Crystal record: BeAg2I3Br (Cm)

BeAg2I3Br was built from BeAg2I4 (I-42m; itself a constructed crystal) by replacing 25% of the I by Br in an ordered pattern.

Method
Structure relaxed by r2SCAN in our DFT code. Also run on that structure: the hybrid HSE06 (VASP). Relaxed separately: PBEsol (our DFT code).

Computing times, on virtual CPUs of a shared AMD EPYC server
Method | k-points | One run
r2SCAN (our DFT code) | 5×5×5 | 87 s on 1 CPU
PBEsol (our DFT code) | 5×5×5 | 54 s on 1 CPU
rSCAN (VASP) | 5×5×5 | not given
HSE06 (VASP) | 3×3×3 | not given
HSE06+BSE (VASP) | 6×6×6 | not given
One run is the wall time to compute the 7-atom cell from scratch, at fixed geometry with those k-points, plus any analysis of its bands, orbitals and charges, which differs between methods. The time of a method with +BSE in its name includes its semilocal bands and screening, but not the run whose gap it borrows.

Spin-orbit coupling is left out of the properties listed below, though the crystal holds I. The formation energy's elemental references include the Br2 molecule and the I2 molecule.

Structure
The crystal is monoclinic (Cm). Its primitive cell in JSON:
{"lattice_angstrom": [[-3.3558, 3.3558, 5.798], [3.2161, -3.2161, 5.6419], [3.2449, 3.1052, -5.72]], "species": ["Be", "Ag", "Ag", "Br", "I", "I", "I"], "fractional": [[0.995, 0.0139, 0.0], [0.2543, 0.7514, 0.5047], [0.7497, 0.2468, 0.4953], [0.9088, 0.3184, 0.0], [0.6563, 0.6651, 0.5424], [0.3222, 0.8819, 0.0], [0.1138, 0.1226, 0.4576]]}

Properties
Property | r2SCAN | HSE06 | PBEsol
Band gap (eV) | 2.94 | 3.59 | 2.34
Formation energy (eV/atom) | −0.658 | n/a | −0.576
Volume per atom (Å³) | 34.09 | n/a | 32.18
Mean static permittivity | n/a | n/a | 6.4

In r2SCAN the gap is direct; the valence edge is mainly I p and Ag d; the conduction edge is mainly Ag s. M11-L in the program VASP has no result, as it failed a test of convergence. Excitons were added by the Bethe-Salpeter equation (HSE06+BSE, in VASP), on r2SCAN bands moved rigidly to the gap of HSE06. The equation's k-mesh and limited bands can put its refractive index 5% off, or 10% near the absorption edge. HSE06's gap is often 1 to 3 eV too narrow in a wide-gap crystal, and about 1 eV in a thin film, which puts the excitons too low by as much, and an index up to 15% too high. In HSE06+BSE, the mean refractive index at 589 nm is 2.22.

Stability
At 0 K, r2SCAN finds a vibration that is very soft or unstable, though PBEsol finds no imaginary vibration at the zone centre.